Relaxed structures: BaRhAl6

In BaRhAl6, one Al atom in 24 (next to 5 Al) was replaced by Si, Ga or Tl. All runs used one cell of 32 atoms, in which the atoms and the lattice relaxed.

BaRhAl6 (P4/mmm), relaxed in HSE06:
{"group": "P4/mmm", "cell": {"a": 4.352, "c": 8.588}, "sites": [["Al", "2h", 0.5, 0.5, 0.154], ["Al", "4i", 0, 0.5, 0.3439], ["Ba", "1a", 0, 0, 0], ["Rh", "1b", 0, 0, 0.5]]}

Si substituting for Al (next to 5 Al) in BaRhAl6 (P4/mmm), 1 in 24, relaxed in r2SCAN:
{"group": "I4mm", "cell": {"a": 8.723, "c": 17.05}, "sites": [["Al", "2a", 0, 0, 0.1749], ["Al", "2a", 0, 0, 0.6715], ["Al", "2a", 0, 0, 0.8267], ["Al", "4b", 0, 0.5, 0.1728], ["Al", "4b", 0, 0.5, 0.3277], ["Al", "8d", 0, 0.2462, 0.4204], ["Al", "8d", 0, 0.2494, 0.9217], ["Al", "8d", 0, 0.2504, 0.5781], ["Al", "8d", 0, 0.2511, 0.079], ["Ba", "8c", 0.2486, 0.2486, 0.2509], ["Rh", "8c", 0.2496, 0.2496, 0.4992], ["Si", "2a", 0, 0, 0.3287]]}

Si substituting for Al (next to 5 Al) in BaRhAl6 (P4/mmm), 1 in 24, relaxed in PBEsol:
{"group": "I4mm", "cell": {"a": 8.654, "c": 16.982}, "sites": [["Al", "2a", 0, 0, 0.1764], ["Al", "2a", 0, 0, 0.6726], ["Al", "2a", 0, 0, 0.8258], ["Al", "4b", 0, 0.5, 0.1738], ["Al", "4b", 0, 0.5, 0.3266], ["Al", "8d", 0, 0.2462, 0.4197], ["Al", "8d", 0, 0.2496, 0.9212], ["Al", "8d", 0, 0.2504, 0.5786], ["Al", "8d", 0, 0.2506, 0.0795], ["Ba", "8c", 0.2485, 0.2485, 0.251], ["Rh", "8c", 0.2496, 0.2496, 0.4992], ["Si", "2a", 0, 0, 0.3276]]}

Si substituting for Al (next to 5 Al) in BaRhAl6 (P4/mmm), 1 in 24, relaxed in r2SCAN+SOC:
{"group": "I4mm", "cell": {"a": 8.72, "c": 17.062}, "sites": [["Al", "2a", 0, 0, 0.1749], ["Al", "2a", 0, 0, 0.6715], ["Al", "2a", 0, 0, 0.8267], ["Al", "4b", 0, 0.5, 0.1729], ["Al", "4b", 0, 0.5, 0.3276], ["Al", "8d", 0, 0.2462, 0.4204], ["Al", "8d", 0, 0.2494, 0.9218], ["Al", "8d", 0, 0.2504, 0.5781], ["Al", "8d", 0, 0.2511, 0.0789], ["Ba", "8c", 0.2485, 0.2485, 0.2509], ["Rh", "8c", 0.2496, 0.2496, 0.4992], ["Si", "2a", 0, 0, 0.3286]]}

Si substituting for Al (next to 5 Al) in BaRhAl6 (P4/mmm), 1 in 24, relaxed in HSE06:
{"group": "I4mm", "cell": {"a": 8.699, "c": 17.021}, "sites": [["Al", "2a", 0, 0, 0.1759], ["Al", "2a", 0, 0, 0.6719], ["Al", "2a", 0, 0, 0.8262], ["Al", "4b", 0, 0.5, 0.1732], ["Al", "4b", 0, 0.5, 0.3271], ["Al", "8d", 0, 0.2464, 0.4202], ["Al", "8d", 0, 0.2497, 0.9218], ["Al", "8d", 0, 0.2502, 0.5781], ["Al", "8d", 0, 0.2509, 0.0791], ["Ba", "8c", 0.2485, 0.2485, 0.2509], ["Rh", "8c", 0.2497, 0.2497, 0.4991], ["Si", "2a", 0, 0, 0.3283]]}

Ga substituting for Al (next to 5 Al) in BaRhAl6 (P4/mmm), 1 in 24, relaxed in r2SCAN:
{"group": "I4mm", "cell": {"a": 8.722, "c": 17.15}, "sites": [["Al", "2a", 0, 0, 0.1738], ["Al", "2a", 0, 0, 0.6723], ["Al", "2a", 0, 0, 0.8272], ["Al", "4b", 0, 0.5, 0.1727], ["Al", "4b", 0, 0.5, 0.3278], ["Al", "8d", 0, 0.2474, 0.4212], ["Al", "8d", 0, 0.2498, 0.9219], ["Al", "8d", 0, 0.2501, 0.0784], ["Al", "8d", 0, 0.2502, 0.5779], ["Ba", "8c", 0.2491, 0.2491, 0.2504], ["Ga", "2a", 0, 0, 0.3275], ["Rh", "8c", 0.2498, 0.2498, 0.4997]]}

Ga substituting for Al (next to 5 Al) in BaRhAl6 (P4/mmm), 1 in 24, relaxed in PBEsol:
{"group": "I4mm", "cell": {"a": 8.656, "c": 17.073}, "sites": [["Al", "2a", 0, 0, 0.1752], ["Al", "2a", 0, 0, 0.6732], ["Al", "2a", 0, 0, 0.8262], ["Al", "4b", 0, 0.5, 0.1737], ["Al", "4b", 0, 0.5, 0.3268], ["Al", "8d", 0, 0.2473, 0.4206], ["Al", "8d", 0, 0.2498, 0.0789], ["Al", "8d", 0, 0.2499, 0.9214], ["Al", "8d", 0, 0.2503, 0.5784], ["Ba", "8c", 0.2493, 0.2493, 0.2504], ["Ga", "2a", 0, 0, 0.3265], ["Rh", "8c", 0.2498, 0.2498, 0.4997]]}

Ga substituting for Al (next to 5 Al) in BaRhAl6 (P4/mmm), 1 in 24, relaxed in r2SCAN+SOC:
{"group": "I4mm", "cell": {"a": 8.72, "c": 17.157}, "sites": [["Al", "2a", 0, 0, 0.1738], ["Al", "2a", 0, 0, 0.6723], ["Al", "2a", 0, 0, 0.8272], ["Al", "4b", 0, 0.5, 0.1727], ["Al", "4b", 0, 0.5, 0.3278], ["Al", "8d", 0, 0.2474, 0.4212], ["Al", "8d", 0, 0.2498, 0.9219], ["Al", "8d", 0, 0.2501, 0.0784], ["Al", "8d", 0, 0.2502, 0.5779], ["Ba", "8c", 0.2491, 0.2491, 0.2504], ["Ga", "2a", 0, 0, 0.3275], ["Rh", "8c", 0.2498, 0.2498, 0.4997]]}

Ga substituting for Al (next to 5 Al) in BaRhAl6 (P4/mmm), 1 in 24, relaxed in HSE06:
{"group": "I4mm", "cell": {"a": 8.699, "c": 17.138}, "sites": [["Al", "2a", 0, 0, 0.1743], ["Al", "2a", 0, 0, 0.6728], ["Al", "2a", 0, 0, 0.8267], ["Al", "4b", 0, 0.5, 0.1732], ["Al", "4b", 0, 0.5, 0.3273], ["Al", "8d", 0, 0.2478, 0.4213], ["Al", "8d", 0, 0.2498, 0.9219], ["Al", "8d", 0, 0.25, 0.0784], ["Al", "8d", 0, 0.2501, 0.5779], ["Ba", "8c", 0.2494, 0.2494, 0.2503], ["Ga", "2a", 0, 0, 0.3269], ["Rh", "8c", 0.2498, 0.2498, 0.4997]]}

Tl substituting for Al (next to 5 Al) in BaRhAl6 (P4/mmm), 1 in 24, relaxed in r2SCAN:
{"group": "I4mm", "cell": {"a": 8.755, "c": 17.295}, "sites": [["Al", "2a", 0, 0, 0.1674], ["Al", "2a", 0, 0, 0.673], ["Al", "2a", 0, 0, 0.8272], ["Al", "4b", 0, 0.5, 0.1723], ["Al", "4b", 0, 0.5, 0.3267], ["Al", "8d", 0, 0.2487, 0.5792], ["Al", "8d", 0, 0.2491, 0.9213], ["Al", "8d", 0, 0.2526, 0.077], ["Al", "8d", 0, 0.2614, 0.4253], ["Ba", "8c", 0.2492, 0.2492, 0.7484], ["Rh", "8c", 0.2499, 0.2499, 0.0002], ["Tl", "2a", 0, 0, 0.3286]]}

Tl substituting for Al (next to 5 Al) in BaRhAl6 (P4/mmm), 1 in 24, relaxed in PBEsol:
{"group": "I4mm", "cell": {"a": 8.688, "c": 17.21}, "sites": [["Al", "2a", 0, 0, 0.1691], ["Al", "2a", 0, 0, 0.6738], ["Al", "2a", 0, 0, 0.8262], ["Al", "4b", 0, 0.5, 0.1732], ["Al", "4b", 0, 0.5, 0.3257], ["Al", "8d", 0, 0.2488, 0.5796], ["Al", "8d", 0, 0.249, 0.9209], ["Al", "8d", 0, 0.2524, 0.0777], ["Al", "8d", 0, 0.2606, 0.4247], ["Ba", "8c", 0.2488, 0.2488, 0.7483], ["Rh", "8c", 0.2498, 0.2498, 0.0003], ["Tl", "2a", 0, 0, 0.3277]]}

Tl substituting for Al (next to 5 Al) in BaRhAl6 (P4/mmm), 1 in 24, relaxed in r2SCAN+SOC:
{"group": "I4mm", "cell": {"a": 8.751, "c": 17.281}, "sites": [["Al", "2a", 0, 0, 0.1678], ["Al", "2a", 0, 0, 0.6729], ["Al", "2a", 0, 0, 0.8272], ["Al", "4b", 0, 0.5, 0.1723], ["Al", "4b", 0, 0.5, 0.3268], ["Al", "8d", 0, 0.2488, 0.5791], ["Al", "8d", 0, 0.2492, 0.9214], ["Al", "8d", 0, 0.2526, 0.0772], ["Al", "8d", 0, 0.2604, 0.425], ["Ba", "8c", 0.2493, 0.2493, 0.7486], ["Rh", "8c", 0.25, 0.25, 0.0001], ["Tl", "2a", 0, 0, 0.3284]]}

Tl substituting for Al (next to 5 Al) in BaRhAl6 (P4/mmm), 1 in 24, relaxed in HSE06:
{"group": "I4mm", "cell": {"a": 8.733, "c": 17.265}, "sites": [["Al", "2a", 0, 0, 0.1682], ["Al", "2a", 0, 0, 0.6734], ["Al", "2a", 0, 0, 0.8267], ["Al", "4b", 0, 0.5, 0.1728], ["Al", "4b", 0, 0.5, 0.3262], ["Al", "8d", 0, 0.2488, 0.5792], ["Al", "8d", 0, 0.249, 0.9213], ["Al", "8d", 0, 0.2529, 0.077], ["Al", "8d", 0, 0.2611, 0.4254], ["Ba", "8c", 0.2489, 0.2489, 0.7483], ["Rh", "8c", 0.2499, 0.2499, 0.0002], ["Tl", "2a", 0, 0, 0.3282]]}
